Relaxed crystal structures

BaPd2S4 (P21/m), relaxed in r2SCAN:
{"group": "P2_1/m", "cell": {"a": 6.749, "b": 6.818, "c": 7.277, "beta": 110.03}, "sites": [["Ba", "2e", 0.2851, 0.25, 0.4949], ["Pd", "2a", 0, 0, 0], ["Pd", "2e", 0.5173, 0.25, 0.0107], ["S", "2e", 0.0263, 0.25, 0.788], ["S", "2e", 0.7964, 0.25, 0.5102], ["S", "4f", 0.3676, 0.0049, 0.1441]]}

HgSe2S4 (C2), relaxed in r2SCAN:
{"group": "C2", "cell": {"a": 7.75, "b": 4.378, "c": 11.235, "beta": 103.97}, "sites": [["Hg", "2a", 0, 0, 0], ["S", "4c", 0.8068, 0.9839, 0.136], ["Se", "4c", 0.9443, 0.683, 0.2888], ["S", "4c", 0.0757, 1.0076, 0.4364]]}

Hg2SeS4 (C2), relaxed in r2SCAN:
{"group": "C2", "cell": {"a": 7.505, "b": 4.414, "c": 11.485, "beta": 104.4}, "sites": [["Se", "2a", 0, 0.506, 0], ["Hg", "4c", 0.9538, 0.1271, 0.1513], ["S", "4c", 0.8993, 0.7688, 0.2949], ["S", "4c", 0.8772, 0.0457, 0.436]]}

Au2SeS4 (P21/m), relaxed in r2SCAN:
{"group": "P2_1/m", "cell": {"a": 4.578, "b": 16.9, "c": 4.646, "beta": 80.01}, "sites": [["Au", "2a", 0, 0, 0], ["Au", "2d", 0.5, 0, 0.5], ["S", "4f", 0.2181, 0.0902, 0.2792], ["S", "4f", 0.5146, 0.1473, 0.9414], ["Se", "2e", 0.7126, 0.25, 0.1236]]}

Ag2SeS4 (P1), relaxed in r2SCAN:
{"group": "P1", "cell": {"a": 5.229, "b": 4.472, "c": 8.841, "alpha": 109.59, "beta": 79.6, "gamma": 108.15}, "sites": [["Ag", "1a", 0.045, 0.955, 0.016], ["Ag", "1a", 0.5577, 0.4689, 1.086], ["S", "1a", 0.6582, 0.1084, 0.2048], ["S", "1a", -0.1388, 0.3799, 0.4146], ["Se", "1a", 0.5919, 0.6749, 0.5631], ["S", "1a", 0.2535, 0.328, 0.6656], ["S", "1a", 0.2323, 0.4814, 0.9143]]}

HgSe2S4 (C2), relaxed in r2SCAN:
{"group": "C2", "cell": {"a": 7.822, "b": 4.428, "c": 21.896, "beta": 96.83}, "sites": [["Se", "2a", 0, 0.5, 0], ["Hg", "4c", 0.8868, 0.1442, 0.0741], ["S", "4c", 0.7994, 0.777, 0.1443], ["S", "4c", -0.0023, 0.7747, 0.2153], ["Se", "4c", 0.9219, 0.0808, 0.2882], ["S", "4c", 0.8537, 0.7632, 0.3609], ["S", "4c", 0.0646, 0.761, 0.4265], ["Se", "2b", 0, 0.0769, 0.5]]}

HgAs2S4 (C2), relaxed in r2SCANh:
{"group": "C2", "cell": {"a": 14.519, "b": 4.376, "c": 5.798, "beta": 92.12}, "sites": [["Hg", "2a", 0, 0, 0], ["As", "4c", 0.219, 0.311, 0.231], ["S", "4c", 0.331, 0.962, 0.1224], ["S", "4c", 0.099, 0.0241, 0.3287]]}

HgAs2S4 (C2), relaxed in r2SCAN:
{"group": "C2", "cell": {"a": 14.473, "b": 4.325, "c": 5.824, "beta": 92.59}, "sites": [["Hg", "2a", 0, 0, 0], ["As", "4c", 0.2189, 0.3244, 0.2318], ["S", "4c", 0.3328, 0.9706, 0.123], ["S", "4c", 0.0992, 0.0294, 0.3308]]}

HgAs2S4 (P1), relaxed in r2SCAN:
{"group": "P1", "cell": {"a": 7.409, "b": 4.394, "c": 5.727, "alpha": 93.45, "beta": 90.26, "gamma": 101.89}, "sites": [["Hg", "1a", 0, 0, 0], ["As", "1a", 0.4209, 0.5517, 0.236], ["As", "1a", 0.555, 0.0636, 0.7664], ["S", "1a", 0.6454, 0.2712, 0.1287], ["S", "1a", 0.326, 0.64, 0.8758], ["S", "1a", 0.1741, 0.2036, 0.3401], ["S", "1a", 0.797, 0.8423, 0.6767]]}

HgAs2S4 (P1), relaxed in r2SCAN:
{"group": "P1", "cell": {"a": 5.433, "b": 5.688, "c": 5.913, "alpha": 89.65, "beta": 91.48, "gamma": 97.26}, "sites": [["Hg", "1a", 0.214, 0.704, 0.5], ["As", "1a", -0.0595, -0.0074, 0.0525], ["As", "1a", 0.4894, 0.3927, -0.0732], ["S", "1a", 0.3578, -0.0042, -0.0285], ["S", "1a", 0.9072, 0.3849, -0.0007], ["S", "1a", 0.9424, 0.9902, 0.4294], ["S", "1a", 0.5076, 0.4355, 0.5527]]}

HgAs2S4 (P21/c), relaxed in r2SCAN:
{"group": "P2_1/c", "cell": {"a": 5.738, "b": 4.45, "c": 14.196, "beta": 90.92}, "sites": [["Hg", "2a", 0, 0, 0], ["As", "4e", 0.2335, 0.3814, 0.2169], ["S", "4e", 0.125, 1.027, 0.331], ["S", "4e", 0.3372, 1.1195, 0.0901]]}
